Relaxed surfaces of KCu2NbS4 (Ama2)

Miller indices refer to the conventional cell with roughly a = 7.5 Å, b = 18.5 Å, c = 5.5 Å. A slab's termination, or an adsorbate's site, needn't be the most stable one. Unless it was free, the lattice is the bulk crystal's, which may come from another functional.

A (010) slab (8 Cu, 4 K, 4 Nb and 16 S atoms), relaxed in r2SCAN:
32
Lattice="5.5029 0 0 0 7.4465 0 0 0 32.4432" pbc="T T F"
S 1.444 5.585 7.782
K 1.501 1.862 8.598
Nb 0.007 5.585 9.533
S 4.152 0.006 9.656
S 4.152 3.717 9.656
Cu 2.752 5.585 9.678
S 1.286 5.585 11.49
Cu 5.389 0.001 11.606
Cu 5.389 3.723 11.606
S 1.294 1.862 11.748
S 4.139 0.004 13.551
Cu 2.745 1.862 13.555
S 4.139 3.719 13.551
Nb 5.493 1.862 13.672
K 1.381 5.585 14.883
S 1.411 1.862 15.461
S 4.162 5.585 16.982
K 4.132 1.862 17.56
Nb 2.741 5.585 18.771
S 1.387 3.727 18.892
Cu 5.497 5.585 18.889
S 1.387 7.442 18.892
S 4.046 5.585 20.696
Cu 2.637 -0.001 20.837
Cu 2.637 3.724 20.837
S 4.037 1.862 20.953
Cu 0.001 1.862 22.765
S 1.4 3.729 22.787
S 1.4 7.44 22.787
Nb 2.758 1.862 22.911
K 4.252 5.585 23.845
S 4.196 1.862 24.661
